Relaxed structures from a DFT study of these cases:
- a Si dangling bond (backed by two O and one Si) with added H near the interface of SiO2 on Si(111)
- a Si dangling bond (backed by two O and one Si) near the interface of SiO2 on Si(111)

They can include metastable forms and reference structures, such as a clean host or a free molecule. Learned potentials proposed many of the starting structures, and made any amorphous part.

A periodic cell (H7O85Si182, charge -1), relaxed in r2SCAN:
274
Lattice="11.5491 0 0 0 13.3358 0 -0.2515 0.7446 30.4363" pbc="T T T"
Si 7.613 0.197 0.639
Si 9.54 3.623 0.557
Si 11.437 0.281 0.687
Si 1.954 3.449 0.732
Si 0.031 6.897 0.725
Si 3.755 6.934 0.729
Si 1.855 10.273 0.713
Si 5.608 10.33 0.69
Si 9.588 10.255 0.662
Si 3.779 0.386 0.773
Si 5.671 3.595 0.804
Si 7.615 6.85 0.838
Si 7.592 9.163 1.345
Si 7.644 2.458 1.385
Si 11.457 2.506 1.434
Si 1.848 12.518 1.43
Si 1.899 5.717 1.476
Si 9.609 5.806 1.478
Si 11.493 9.134 1.482
Si 3.753 9.152 1.52
Si 5.674 12.521 1.5
Si 9.542 12.465 1.467
Si 5.656 5.814 1.568
Si 3.818 2.497 1.744
Si 7.646 2.472 3.778
Si 11.471 2.491 3.815
Si 1.879 5.772 3.839
Si 9.583 5.798 3.834
Si 11.481 9.138 3.835
Si 7.62 9.152 3.752
Si 1.849 12.496 3.808
Si 9.548 12.47 3.821
Si 5.685 5.815 3.899
Si 3.778 9.149 3.866
Si 5.694 12.497 3.856
Si 3.794 2.484 4.036
Si 9.552 1.357 4.597
Si 7.635 4.696 4.6
Si 11.495 4.698 4.636
Si 1.853 8.011 4.613
Si 9.539 8.036 4.594
Si 5.714 8.05 4.631
Si 3.762 11.381 4.633
Si 7.621 11.357 4.603
Si 11.478 11.369 4.609
Si 1.825 1.361 4.66
Si 5.745 1.364 4.672
Si 3.78 4.716 4.727
Si 9.569 1.349 6.956
Si 1.836 1.359 7.02
Si 5.73 1.359 7.018
Si -0.04 4.691 6.981
Si 7.657 4.694 6.967
Si 1.861 8.015 6.972
Si 5.729 8.043 6.99
Si 9.55 8.037 6.969
Si 3.773 11.373 6.997
Si 7.634 11.36 6.97
Si 11.48 11.367 6.972
Si 3.794 4.699 7.058
Si 9.582 3.571 7.69
Si 7.648 0.239 7.776
Si 11.463 0.237 7.798
Si 3.781 0.26 7.79
Si 1.858 3.586 7.804
Si 5.742 3.588 7.776
Si 3.795 6.932 7.781
Si 7.641 6.914 7.778
Si 11.481 6.921 7.764
Si 1.843 10.239 7.753
Si 5.705 10.264 7.775
Si 9.558 10.256 7.769
H 7.904 4.559 9.452
Si 9.283 3.752 9.999
Si 5.735 3.583 10.12
Si -0.028 6.95 10.132
Si 3.797 6.917 10.131
Si 7.644 6.925 10.145
Si 1.837 10.258 10.111
Si 5.7 10.266 10.136
Si 9.559 10.265 10.14
Si 7.627 13.546 10.135
Si 3.77 0.276 10.16
Si 11.443 0.294 10.16
Si 1.797 3.571 10.153
Si 11.318 2.561 10.836
Si 7.605 2.408 10.921
Si 3.776 2.526 10.881
Si 1.877 5.8 10.911
Si 5.712 5.796 10.915
Si 9.6 5.887 10.92
Si 3.765 9.147 10.878
Si -0.075 9.151 10.945
Si 7.63 9.162 10.916
Si 1.826 12.478 10.879
Si 5.692 12.475 10.935
Si 9.539 12.473 10.961
Si -0.094 2.488 13.186
Si 3.806 2.536 13.233
Si 3.765 9.152 13.221
Si 1.829 12.45 13.228
Si 7.658 2.442 13.257
Si 1.88 5.81 13.275
Si 5.693 5.794 13.275
Si 9.599 5.841 13.255
Si -0.096 9.132 13.327
Si 7.641 9.172 13.282
Si 5.705 12.486 13.305
Si 9.505 12.486 13.339
Si 1.867 1.379 13.842
Si 7.673 4.691 13.933
Si 5.703 1.402 14.034
Si -0.049 4.69 14.029
Si 5.699 8.043 13.955
Si 3.764 11.358 14.026
Si 9.582 1.387 14.123
Si 1.868 8.03 14.055
Si 9.51 8.018 14.145
Si 11.431 11.372 14.072
Si 3.772 4.722 14.184
Si 7.589 11.355 14.198
Si 1.92 1.346 16.128
Si 7.697 4.658 16.251
Si 5.693 8.043 16.273
Si 5.704 1.408 16.376
Si -0.016 4.707 16.378
Si 1.884 8.035 16.412
Si 3.738 11.342 16.375
Si 11.377 11.364 16.432
Si 9.605 1.405 16.518
Si 9.476 7.953 16.538
Si 3.775 4.73 16.635
Si 7.549 11.334 16.626
Si 3.786 13.581 17.042
Si 1.766 10.273 17.104
Si 0.066 13.621 17.081
Si 1.816 3.45 17.161
Si 5.804 3.638 17.161
Si 9.618 3.676 17.245
Si 7.45 6.79 17.164
Si -0.041 6.927 17.173
Si 7.604 13.649 17.182
Si 3.852 7.047 17.316
Si 5.554 10.156 17.287
Si 9.495 10.166 17.322
H 3.733 13.604 18.523
O 1.531 2.997 18.746
O 6.918 6.47 18.724
O 1.653 10.31 18.742
O 0.541 13.787 18.668
O 7.421 0.545 18.812
O 6.152 3.867 18.773
O 9.735 3.906 18.891
O 4.132 7.437 18.927
O 5.237 9.852 18.906
O 9.571 9.95 18.976
Si 0.16 6.828 19.5
Si 1.197 1.635 19.558
Si 6.567 5.169 19.653
H 1.195 5.842 19.891
Si 4.532 8.724 19.865
O 10.243 6.287 20.047
O 0.594 8.287 20.127
O 7.975 11.673 20.081
Si 9.524 4.829 20.216
Si 1.611 9.561 20.162
Si 8.031 13.28 20.163
O 2.538 1.094 20.284
Si 8.905 10.387 20.38
O 9.544 13.789 20.36
O 7.93 4.902 20.482
O 3.136 9.186 20.545
O 0.13 1.923 20.735
O 5.309 5.374 20.669
O 5.529 8.488 21.147
O 7.989 9.245 21.061
O 1.11 10.647 21.242
Si 10.643 0.905 21.446
O 7.205 13.778 21.426
O 4.775 1.404 21.549
O 10.155 4.178 21.537
O 10.04 10.749 21.454
Si 3.176 1.472 21.707
Si 6.708 9.17 22.049
Si -0.121 11.305 22.032
O -0.136 12.918 21.955
O 2.724 2.969 22.147
Si 5.189 5.52 22.274
Si 6.037 0.886 22.401
O 1.379 6.81 22.592
O 6.303 10.645 22.59
O 10.015 1.791 22.659
O 6.636 6.109 22.671
O 3.936 6.45 22.748
Si 10.439 3.354 22.881
O 2.664 13.781 22.862
H 0.595 7.221 22.962
O 5.117 4.116 23.076
O 0.43 3.429 23.274
O 5.57 13 23.323
O 6.622 2.025 23.37
Si 1.998 3.394 23.539
O 7.09 8.423 23.459
Si 2.555 6.348 23.61
O -0.002 10.858 23.568
Si 6.041 11.576 23.881
Si 7.016 6.904 24.009
Si 5.997 3.283 24.141
O 9.693 4.028 24.131
O 2.46 4.816 24.087
Si 2.281 0.712 24.422
O 8.418 6.345 24.628
O 2.363 2.302 24.675
O 0.758 13.611 24.681
O 7.219 4.077 24.805
O 4.826 11.047 24.8
O 7.343 11.75 24.844
O 2.304 10.88 24.944
H 9.869 13.071 24.86
O 5.785 6.619 25.049
O 2.387 7.167 25.006
Si 0.721 10.591 24.974
Si 8.64 4.78 25.066
O 0.579 9.028 25.3
O 5.032 2.837 25.356
O 3.313 13.247 25.372
Si 3.552 11.659 25.587
Si 11.11 13.067 25.63
Si 1.48 7.947 26.092
O 0.027 11.562 26.065
Si 7.55 11.986 26.437
O 9.086 4.673 26.616
Si 5.727 6.261 26.635
O 7.533 13.556 26.814
Si 5.083 3.24 26.922
O 8.951 11.304 26.883
O 10.926 13.987 26.933
O 5.789 4.698 27.026
O 0.358 7.129 26.955
O 7.043 7.014 27.15
O 2.483 8.61 27.179
O 3.767 11.431 27.176
O 4.359 6.795 27.274
O 6.373 11.272 27.254
O 3.621 3.304 27.575
O 5.909 2.115 27.722
O 8.473 2.431 27.8
O 10.928 3.164 27.796
O 10.638 9.372 27.779
O 1.554 1.763 27.907
Si 9.415 3.726 27.891
Si 7.306 1.351 27.95
Si -0.046 1.666 28.035
Si 3.77 8.091 28.018
O 4.919 9.221 28.01
Si 5.032 10.83 27.998
O 9.476 7.051 28.078
Si 10.916 7.785 28.068
Si 9.317 10.272 28.075
O 8.072 9.236 28.22
Si 7.976 7.624 28.283
Si 2.68 2.621 28.687
O 9.219 4.451 29.328
O 9.473 11.101 29.447
O 7.327 14.05 29.431
O 11.071 1.081 29.476
O 0.022 7.613 29.525
O 3.374 7.705 29.52
O 5.079 11.347 29.515
O 3.509 1.563 29.602
O 1.979 3.802 29.568
O 7.281 7.224 29.666
H 1.623 10.971 29.656
H 5.253 4.355 29.758

A periodic cell (H7O85Si182, charge -1), relaxed in r2SCAN:
274
Lattice="11.5491 0 0 0 13.3358 0 -0.2515 0.7446 30.4363" pbc="T T T"
Si 7.606 0.199 0.639
Si 9.533 3.624 0.554
Si 11.43 0.282 0.687
Si 1.946 3.45 0.73
Si 0.023 6.901 0.72
Si 3.747 6.932 0.731
Si 1.845 10.274 0.712
Si 5.599 10.329 0.686
Si 9.579 10.259 0.664
Si 3.772 0.387 0.77
Si 5.664 3.597 0.805
Si 7.607 6.852 0.837
Si 7.583 9.165 1.345
Si 7.637 2.46 1.385
Si 11.449 2.507 1.434
Si 1.841 12.52 1.428
Si 1.886 5.717 1.474
Si 9.604 5.808 1.471
Si 11.484 9.136 1.482
Si 3.744 9.152 1.518
Si 5.666 12.519 1.493
Si 9.534 12.47 1.472
Si 5.651 5.815 1.573
Si 3.81 2.498 1.743
Si 7.638 2.473 3.778
Si 11.463 2.492 3.816
Si 1.862 5.773 3.837
Si 9.58 5.801 3.827
Si 11.469 9.14 3.836
Si 7.61 9.154 3.751
Si 1.842 12.498 3.807
Si 5.686 12.493 3.847
Si 9.541 12.478 3.828
Si 5.682 5.815 3.905
Si 3.766 9.149 3.864
Si 3.786 2.486 4.035
Si 9.544 1.367 4.608
Si 7.642 4.698 4.598
Si 11.48 4.694 4.647
Si 1.84 8.012 4.612
Si 9.528 8.037 4.594
Si 5.703 8.053 4.629
Si 3.754 11.381 4.633
Si 7.613 11.359 4.603
Si 11.471 11.371 4.608
Si 1.818 1.363 4.658
Si 5.737 1.358 4.662
Si 3.766 4.722 4.715
Si 5.71 1.343 7.003
Si 1.832 1.36 7.019
Si 9.549 1.368 6.974
Si 3.755 4.707 7.038
Si 7.624 4.697 6.964
Si 11.47 4.688 7
Si 1.846 8.016 6.971
Si 5.71 8.05 6.988
Si 9.532 8.035 6.97
Si 3.761 11.373 6.998
Si 7.625 11.362 6.97
Si 11.47 11.371 6.97
Si 5.694 3.577 7.704
Si 7.635 0.241 7.778
Si 11.454 0.245 7.791
Si 3.77 0.254 7.797
Si 1.836 3.586 7.803
Si 9.536 3.587 7.76
Si 3.778 6.935 7.783
Si 7.614 6.916 7.776
Si 11.464 6.922 7.763
Si 1.831 10.24 7.753
Si 5.696 10.268 7.775
Si 9.55 10.257 7.768
H 7.379 4.589 9.458
Si 6.01 3.757 10.004
Si 9.558 3.593 10.11
Si -0.067 6.924 10.129
Si 3.758 6.944 10.136
Si 7.611 6.916 10.142
Si 1.832 10.256 10.111
Si 5.71 10.266 10.136
Si 9.567 10.266 10.139
Si 7.637 13.55 10.137
Si 3.788 0.308 10.166
Si 11.464 0.26 10.153
Si 1.911 3.567 10.152
Si 3.946 2.579 10.829
Si 7.695 2.415 10.919
Si -0.059 2.504 10.882
Si 1.858 5.799 10.909
Si 9.553 5.82 10.885
Si -0.078 9.133 10.944
Si 3.763 9.165 10.88
Si 7.646 9.158 10.913
Si 1.855 12.474 10.878
Si 5.697 12.479 10.932
Si 5.661 5.86 10.955
Si 9.546 12.473 10.963
Si -0.064 2.483 13.228
Si 3.836 2.546 13.189
Si 9.588 5.832 13.232
Si 3.769 9.156 13.223
Si 1.84 12.453 13.227
Si 7.675 2.446 13.255
Si 1.885 5.811 13.275
Si 5.681 5.808 13.299
Si -0.091 9.132 13.324
Si 7.647 9.174 13.279
Si 5.713 12.488 13.302
Si 9.513 12.487 13.341
Si 1.913 1.382 13.841
Si 7.666 4.693 13.934
Si 5.715 1.406 14.024
Si -0.05 4.7 14.026
Si 5.704 8.055 13.967
Si 3.772 11.361 14.03
Si 9.591 1.386 14.129
Si 1.873 8.031 14.055
Si 9.515 8.013 14.131
Si -0.108 11.373 14.07
Si 3.771 4.714 14.187
Si 7.595 11.357 14.196
Si 1.938 1.348 16.128
Si 7.7 4.66 16.25
Si 5.699 8.052 16.282
Si 5.718 1.412 16.366
Si -0.013 4.712 16.376
Si 1.89 8.038 16.412
Si 3.745 11.346 16.379
Si 11.383 11.363 16.43
Si 9.617 1.406 16.522
Si 9.48 7.949 16.528
Si 3.778 4.73 16.636
Si 7.554 11.336 16.624
Si 3.803 13.586 17.044
Si 1.773 10.275 17.105
Si 0.078 13.621 17.077
Si 1.82 3.453 17.16
Si 5.808 3.639 17.161
Si 9.622 3.679 17.245
Si 7.455 6.791 17.164
Si -0.035 6.93 17.172
Si 7.612 13.651 17.18
Si 3.858 7.05 17.316
Si 5.56 10.161 17.295
Si 9.499 10.164 17.314
H 3.758 13.615 18.524
O 1.526 3 18.743
O 6.924 6.469 18.725
O 1.657 10.311 18.743
O 0.55 13.786 18.665
O 7.422 0.546 18.81
O 6.157 3.867 18.773
O 9.738 3.91 18.891
O 4.136 7.441 18.927
O 5.239 9.859 18.915
O 9.568 9.941 18.968
Si 0.161 6.831 19.5
Si 1.199 1.637 19.555
Si 6.571 5.169 19.654
H 1.195 5.845 19.892
Si 4.534 8.727 19.868
O 10.243 6.292 20.046
O 0.595 8.29 20.128
O 7.978 11.672 20.074
Si 9.527 4.832 20.216
Si 1.613 9.563 20.163
Si 8.031 13.279 20.16
O 2.541 1.1 20.281
Si 8.906 10.384 20.373
O 9.544 13.79 20.358
O 7.933 4.901 20.485
O 3.138 9.187 20.548
O 0.131 1.921 20.731
O 5.311 5.373 20.668
O 5.531 8.487 21.149
O 7.99 9.245 21.059
O 1.114 10.651 21.243
Si 10.643 0.906 21.444
O 10.044 10.748 21.442
O 7.204 13.774 21.424
O 4.776 1.407 21.549
O 10.162 4.182 21.536
Si 3.177 1.475 21.706
Si 6.71 9.171 22.049
Si -0.121 11.306 22.029
O -0.138 12.919 21.954
O 2.724 2.972 22.148
Si 5.188 5.519 22.273
Si 6.037 0.886 22.399
O 1.375 6.802 22.591
O 6.305 10.646 22.588
O 10.014 1.794 22.655
O 6.634 6.111 22.671
O 3.933 6.448 22.746
Si 10.44 3.356 22.88
O 2.662 13.783 22.859
H 0.592 7.217 22.959
O 5.118 4.115 23.076
O 0.431 3.426 23.276
O 5.568 13.001 23.32
O 6.623 2.024 23.369
Si 1.998 3.394 23.54
O 7.091 8.425 23.46
Si 2.552 6.346 23.609
O -0.009 10.857 23.565
Si 6.039 11.576 23.879
Si 7.014 6.906 24.009
Si 5.997 3.281 24.14
O 9.692 4.031 24.128
O 2.459 4.815 24.091
Si 2.28 0.712 24.419
O 8.416 6.346 24.628
O 2.364 2.301 24.675
O 0.756 13.612 24.679
O 7.219 4.077 24.804
O 4.823 11.045 24.795
O 7.339 11.751 24.843
O 2.299 10.88 24.936
H 9.867 13.073 24.857
O 5.782 6.62 25.048
O 2.381 7.168 25.004
Si 0.716 10.591 24.97
Si 8.639 4.781 25.064
O 0.575 9.028 25.298
O 5.033 2.835 25.356
O 3.312 13.244 25.368
Si 3.548 11.656 25.581
Si 11.108 13.068 25.628
Si 1.473 7.946 26.091
O 0.024 11.563 26.062
Si 7.543 11.986 26.437
O 9.086 4.675 26.614
Si 5.723 6.263 26.634
O 7.522 13.556 26.814
Si 5.08 3.241 26.922
O 0.348 7.13 26.95
O 8.945 11.307 26.886
O 10.923 13.987 26.931
O 5.787 4.699 27.024
O 7.037 7.019 27.149
O 2.475 8.605 27.181
O 3.76 11.426 27.171
O 4.353 6.793 27.271
O 6.366 11.268 27.25
O 3.616 3.306 27.573
O 5.904 2.118 27.726
O 8.468 2.431 27.792
O 10.924 3.164 27.797
O 10.63 9.375 27.777
Si 7.301 1.352 27.95
O 1.549 1.764 27.906
Si 9.41 3.726 27.889
Si -0.051 1.666 28.035
Si 3.763 8.086 28.018
O 4.911 9.217 28.009
Si 5.025 10.826 27.994
O 9.469 7.054 28.081
Si 10.909 7.788 28.065
Si 9.31 10.275 28.077
O 8.066 9.239 28.224
Si 7.968 7.627 28.285
Si 2.675 2.624 28.685
O 9.21 4.449 29.326
O 9.466 11.104 29.45
O 7.327 14.053 29.431
O 11.066 1.081 29.475
O 0.019 7.619 29.52
O 3.372 7.698 29.521
O 5.07 11.344 29.51
O 3.504 1.566 29.6
O 1.973 3.804 29.567
O 7.27 7.226 29.666
H 1.611 10.972 29.654
H 5.247 4.36 29.759

A periodic cell (H7O85Si182, charge -1), relaxed in r2SCAN:
274
Lattice="11.5491 0 0 0 13.3358 0 -0.2515 0.7446 30.4363" pbc="T T T"
Si 7.613 0.202 0.644
Si 9.539 3.624 0.558
Si 11.438 0.285 0.69
Si 1.955 3.453 0.736
Si 0.031 6.899 0.729
Si 3.755 6.932 0.74
Si 1.858 10.278 0.705
Si 5.609 10.332 0.685
Si 9.586 10.264 0.66
Si 3.781 0.39 0.775
Si 5.672 3.601 0.813
Si 7.614 6.852 0.844
Si 7.592 9.167 1.344
Si 7.644 2.463 1.392
Si 11.457 2.509 1.438
Si 1.849 12.522 1.429
Si 1.896 5.718 1.488
Si 9.609 5.807 1.48
Si 11.493 9.142 1.468
Si 3.754 9.154 1.516
Si 5.673 12.521 1.498
Si 9.542 12.473 1.474
Si 5.659 5.816 1.587
Si 3.818 2.5 1.748
Si 7.62 9.156 3.75
Si 7.644 2.473 3.787
Si 11.472 2.495 3.819
Si 9.586 5.805 3.839
Si 11.479 9.146 3.818
Si 1.85 12.499 3.807
Si 9.548 12.481 3.831
Si 1.876 5.773 3.853
Si 5.686 5.821 3.921
Si 3.776 9.149 3.863
Si 5.692 12.493 3.851
Si 3.795 2.489 4.04
Si 9.554 1.37 4.612
Si 7.644 4.697 4.611
Si 1.844 8.019 4.603
Si 9.544 8.047 4.586
Si 5.714 8.061 4.64
Si 3.761 11.381 4.632
Si 7.621 11.36 4.603
Si 11.479 11.373 4.606
Si 1.827 1.364 4.659
Si 5.743 1.357 4.669
Si 3.778 4.718 4.742
Si 11.489 4.697 4.651
Si 1.837 1.361 7.019
Si 5.729 1.362 7.01
Si 9.554 1.37 6.978
Si 7.639 4.709 6.976
Si 11.487 4.703 7.002
Si 1.858 8.021 6.954
Si 9.542 8.038 6.957
Si 5.715 8.051 7
Si 3.769 11.375 6.997
Si 7.636 11.36 6.969
Si 11.477 11.373 6.969
Si 3.788 4.713 7.071
Si 1.838 10.241 7.748
Si 7.642 0.238 7.772
Si 11.46 0.247 7.789
Si 3.783 0.259 7.786
Si 1.852 3.589 7.792
Si 5.729 3.588 7.781
Si 9.553 3.595 7.757
Si 3.78 6.946 7.787
Si 7.626 6.928 7.787
Si 11.478 6.937 7.753
Si 5.706 10.271 7.772
Si 9.561 10.255 7.763
H 5.757 5.823 8.882
Si 5.734 3.515 10.118
Si 1.864 3.597 10.143
Si 9.552 3.601 10.111
Si -0.051 6.924 10.117
Si 3.734 6.969 10.127
Si 7.698 6.976 10.145
Si 1.83 10.243 10.107
Si 5.714 10.263 10.135
Si 9.574 10.274 10.134
Si 7.646 13.566 10.127
Si 3.778 0.249 10.156
Si 11.461 0.258 10.15
Si 5.71 5.808 10.565
Si 7.659 2.44 10.907
Si -0.081 2.493 10.896
Si 3.796 2.486 10.911
Si 1.863 5.823 10.932
Si 9.588 5.826 10.903
Si -0.082 9.131 10.946
Si 3.762 9.17 10.897
Si 7.659 9.185 10.937
Si 1.836 12.453 10.886
Si 5.715 12.476 10.939
Si 9.545 12.478 10.965
Si 5.683 5.783 13.113
Si -0.074 2.482 13.243
Si 9.584 5.816 13.248
Si 3.78 9.148 13.235
Si 1.838 12.439 13.236
Si 3.818 2.542 13.255
Si 7.673 2.466 13.252
Si 1.889 5.804 13.292
Si -0.092 9.125 13.327
Si 7.636 9.162 13.296
Si 5.713 12.483 13.309
Si 9.509 12.482 13.343
Si 1.892 1.365 13.86
Si 7.63 4.713 13.917
Si 5.702 7.994 13.93
Si 5.723 1.401 14.026
Si -0.049 4.698 14.041
Si 3.774 11.352 14.037
Si 9.578 1.382 14.129
Si 1.875 8.029 14.058
Si 9.515 8.005 14.131
Si -0.114 11.365 14.074
Si 3.813 4.743 14.169
Si 7.594 11.348 14.202
Si 1.93 1.341 16.143
Si 7.696 4.659 16.236
Si 5.695 8.032 16.253
Si 5.72 1.411 16.369
Si -0.015 4.705 16.387
Si 1.889 8.033 16.416
Si 3.746 11.342 16.385
Si 11.381 11.358 16.435
Si 9.61 1.404 16.523
Si 9.478 7.941 16.529
Si 3.779 4.728 16.624
Si 7.553 11.33 16.627
Si 3.805 13.582 17.045
Si 1.772 10.271 17.109
Si 0.07 13.617 17.083
Si 1.823 3.452 17.165
Si 5.808 3.641 17.158
Si 9.613 3.679 17.245
Si 7.449 6.785 17.158
Si -0.037 6.926 17.175
Si 7.61 13.643 17.184
Si 3.86 7.041 17.311
Si 5.561 10.142 17.28
Si 9.497 10.156 17.315
H 3.764 13.617 18.526
O 1.529 2.995 18.748
O 6.922 6.468 18.721
O 1.65 10.312 18.746
O 0.54 13.784 18.672
O 7.424 0.54 18.815
O 6.156 3.867 18.771
O 9.73 3.904 18.893
O 4.14 7.429 18.923
O 5.247 9.842 18.902
O 9.568 9.935 18.969
Si 0.162 6.826 19.503
Si 1.198 1.633 19.56
Si 6.569 5.169 19.652
H 1.198 5.841 19.893
Si 4.539 8.716 19.86
O 10.246 6.284 20.052
O 0.597 8.286 20.131
O 7.983 11.667 20.08
Si 9.524 4.827 20.218
Si 1.616 9.558 20.164
Si 8.034 13.275 20.165
O 2.54 1.091 20.283
Si 8.91 10.378 20.375
O 9.546 13.788 20.365
O 7.93 4.903 20.485
O 3.143 9.18 20.538
O 0.134 1.917 20.74
O 5.311 5.373 20.669
O 5.534 8.482 21.145
O 7.993 9.24 21.062
O 1.122 10.642 21.25
O 10.052 10.738 21.443
O 7.206 13.77 21.428
Si 10.646 0.9 21.451
O 4.777 1.401 21.548
O 10.154 4.171 21.538
Si 3.178 1.468 21.706
Si 6.71 9.165 22.048
Si -0.116 11.297 22.033
O -0.135 12.911 21.958
O 2.726 2.965 22.148
Si 5.191 5.517 22.274
Si 6.037 0.881 22.401
O 1.381 6.802 22.596
O 6.305 10.641 22.587
O 10.02 1.787 22.664
O 6.637 6.107 22.673
O 3.938 6.447 22.752
Si 10.441 3.351 22.883
O 2.666 13.777 22.861
H 0.595 7.209 22.963
O 5.12 4.112 23.074
O 0.433 3.428 23.275
O 5.567 12.995 23.321
O 6.621 2.019 23.373
Si 2 3.39 23.54
O 7.091 8.421 23.46
Si 2.557 6.343 23.614
O -0.006 10.849 23.57
Si 6.04 11.571 23.878
Si 7.017 6.902 24.011
Si 5.998 3.279 24.14
O 9.695 4.027 24.133
O 2.465 4.81 24.091
Si 2.282 0.707 24.421
O 8.419 6.343 24.63
O 2.364 2.297 24.675
O 0.759 13.606 24.68
O 7.221 4.073 24.804
O 4.825 11.04 24.797
O 7.341 11.748 24.842
O 2.302 10.874 24.941
H 9.87 13.071 24.866
O 2.384 7.162 25.011
Si 0.719 10.586 24.975
Si 8.641 4.778 25.066
O 5.787 6.617 25.052
O 0.578 9.024 25.308
O 5.032 2.839 25.358
O 3.314 13.24 25.371
Si 3.551 11.652 25.583
Si 11.112 13.065 25.632
Si 1.477 7.94 26.098
O 0.028 11.559 26.067
Si 7.547 11.976 26.437
O 9.086 4.672 26.617
Si 5.73 6.261 26.639
O 7.527 13.544 26.823
Si 5.087 3.242 26.924
O 8.949 11.293 26.88
O 10.933 13.985 26.936
O 5.797 4.697 27.029
O 0.351 7.125 26.957
O 7.041 7.021 27.155
O 2.479 8.598 27.19
O 6.371 11.254 27.246
O 3.765 11.422 27.173
O 4.359 6.79 27.277
O 3.625 3.31 27.579
O 5.91 2.114 27.723
O 8.475 2.425 27.79
O 10.928 3.165 27.797
O 10.637 9.37 27.792
O 1.556 1.769 27.912
Si 9.413 3.722 27.89
Si 7.306 1.348 27.951
Si -0.044 1.668 28.038
Si 3.767 8.08 28.027
O 4.912 9.214 28.024
Si 5.03 10.823 27.997
O 9.473 7.049 28.088
Si 10.914 7.781 28.074
Si 9.315 10.272 28.081
O 8.072 9.236 28.238
Si 7.973 7.624 28.293
Si 2.683 2.628 28.69
O 9.213 4.442 29.329
O 7.33 0.722 29.437
O 9.467 11.116 29.445
O 11.072 1.085 29.479
O 0.024 7.603 29.529
O 3.378 7.686 29.53
O 5.082 11.352 29.51
O 3.513 1.571 29.606
O 1.98 3.808 29.572
H 1.632 10.982 29.648
O 7.275 7.218 29.673
H 5.256 4.367 29.767
